Relaxed structures: RuAl on AlGaAs2(110)

The contact is strained to fit the semiconductor's face, in one or more orientations, and the learned potential PET-MAD chose the terminations. DFT then relaxed each cell, with the semiconductor's middle held.

A periodic cell with two interfaces (Al57As39Ga18Ru40), relaxed in r2SCAN:
154
Lattice="0 5.6667 0 -12.0441 0 0 1.9571 -2.8046 40.0156" pbc="T T T"
Al -10.037 2.833 0
Al -6.022 2.833 0
Al -2.007 2.833 0
As -8.029 4.245 0
As -4.015 4.245 0
As 0 4.245 0
Ga -8.029 0 2.007
Ga -4.015 0 2.007
Ga 0 0 2.007
As -10.037 1.422 2.007
As -6.022 1.422 2.007
As -2.007 1.422 2.007
Al -10.037 2.833 4.015
Al -6.022 2.833 4.015
Al -2.007 2.833 4.015
As -8.029 4.245 4.015
As -4.015 4.245 4.015
As 0 4.245 4.015
Ga -8.029 0 6.022
Ga -4.015 0 6.022
Ga 0 0 6.022
As -10.037 1.422 6.022
As -6.022 1.422 6.022
As -2.007 1.422 6.022
Al -6.002 2.895 7.991
Al -2.03 2.896 7.991
As -8.057 4.181 8.001
As 0.024 4.181 8.001
As -4.016 4.335 8.035
Al -10.038 2.716 8.104
Ga -7.816 -0.025 9.924
Ga -0.217 -0.024 9.924
As -6.056 1.622 10.034
As -1.978 1.622 10.034
Ga -4.016 0.072 10.096
As -10.038 1.182 10.121
Al -4.019 -0.753 12.399
As -7.11 -0.733 12.375
As -0.926 -0.733 12.374
Al -6.964 2.096 12.382
Al -1.072 2.095 12.382
Al -10.04 2.077 12.451
Al -10.04 -0.703 12.636
As -4.018 2.107 12.634
Ru -8.488 3.497 13.808
Ru 0.451 3.497 13.807
Ru -8.475 0.687 13.895
Ru -5.548 0.659 13.896
Ru -2.488 0.659 13.896
Ru 0.438 0.687 13.896
Ru -5.56 3.563 13.858
Ru -2.477 3.563 13.858
Al -10.04 -0.743 15.403
Al -4.019 -0.734 15.439
Al -10.04 2.104 15.411
Al -7.011 2.109 15.441
Al -1.027 2.11 15.441
Al -7.059 -0.742 15.506
Al -0.979 -0.742 15.507
Al -4.019 2.108 15.454
Ru -8.549 0.693 16.966
Ru -5.521 0.683 16.974
Ru -2.517 0.683 16.974
Ru 0.511 0.693 16.965
Ru -8.552 3.504 16.964
Ru -5.521 3.516 16.974
Ru -2.517 3.516 16.974
Ru 0.515 3.504 16.964
Al -10.041 -0.734 18.482
Al -7.038 -0.734 18.483
Al -4.019 -0.733 18.495
Al -1 -0.734 18.483
Al -10.041 2.098 18.51
Al -7.039 2.098 18.487
Al -4.019 2.098 18.491
Al -0.999 2.098 18.486
Ru -8.537 0.677 20.018
Ru -5.529 0.686 20.011
Ru -2.509 0.686 20.01
Ru 0.498 0.678 20.019
Ru -8.535 3.519 20.021
Ru -5.529 3.511 20.014
Ru -2.51 3.511 20.014
Ru 0.496 3.519 20.02
Al -10.042 -0.736 21.545
Al -7.027 -0.734 21.544
Al -4.019 -0.735 21.528
Al -1.013 -0.734 21.543
Al -10.042 2.102 21.545
Al -7.035 2.098 21.549
Al -4.019 2.099 21.543
Al -1.004 2.098 21.549
Ru -8.545 0.678 23.072
Ru -5.518 0.675 23.065
Ru -2.519 0.676 23.066
Ru 0.504 0.678 23.072
Ru -8.54 3.523 23.069
Ru -5.521 3.521 23.061
Ru -2.517 3.521 23.062
Ru 0.498 3.523 23.07
Al -7.024 2.088 24.543
Al -1.012 2.088 24.549
Al -10.044 -0.723 24.632
Al -7.062 -0.719 24.59
Al -4.02 -0.73 24.587
Al -0.977 -0.72 24.593
Al -10.045 2.098 24.554
Al -4.019 2.09 24.603
Ru -5.58 3.529 26.113
Ru -2.461 3.529 26.115
Ru -5.571 0.657 26.199
Ru -2.471 0.655 26.197
Ru -8.522 3.466 26.17
Ru 0.481 3.468 26.178
Ru -8.526 0.765 26.262
Ru 0.485 0.761 26.272
Al -4.02 2.123 27.342
Al -10.034 -0.741 27.412
Al -4.022 -0.757 27.561
Al -7.126 -0.742 27.595
Al -0.921 -0.742 27.605
As -10.044 2.141 27.623
As -6.859 2.109 27.646
As -1.191 2.105 27.654
As -4.048 -1.606 29.911
As -8.047 -1.198 29.959
As -0.06 -1.209 29.974
Ga -10.073 2.97 29.989
Ga -6.246 2.805 30.051
Ga -1.853 2.798 30.059
Al -4.058 -0.09 31.914
Al -8.083 0.065 32.021
Al -0.032 0.066 32.025
As -6.046 1.376 32.005
As -2.071 1.372 32.009
As -10.079 1.495 31.966
As -8.08 -1.382 33.994
As -4.065 -1.382 33.994
As -0.05 -1.382 33.994
Ga -10.087 2.862 33.994
Ga -6.072 2.862 33.994
Ga -2.058 2.862 33.994
Al -8.08 0.029 36.001
Al -4.065 0.029 36.001
Al -0.05 0.029 36.001
As -10.087 1.44 36.001
As -6.072 1.44 36.001
As -2.058 1.44 36.001
As -8.08 -1.382 38.008
As -4.065 -1.382 38.008
As -0.05 -1.382 38.008
Ga -10.087 2.862 38.008
Ga -6.072 2.862 38.008
Ga -2.058 2.862 38.008
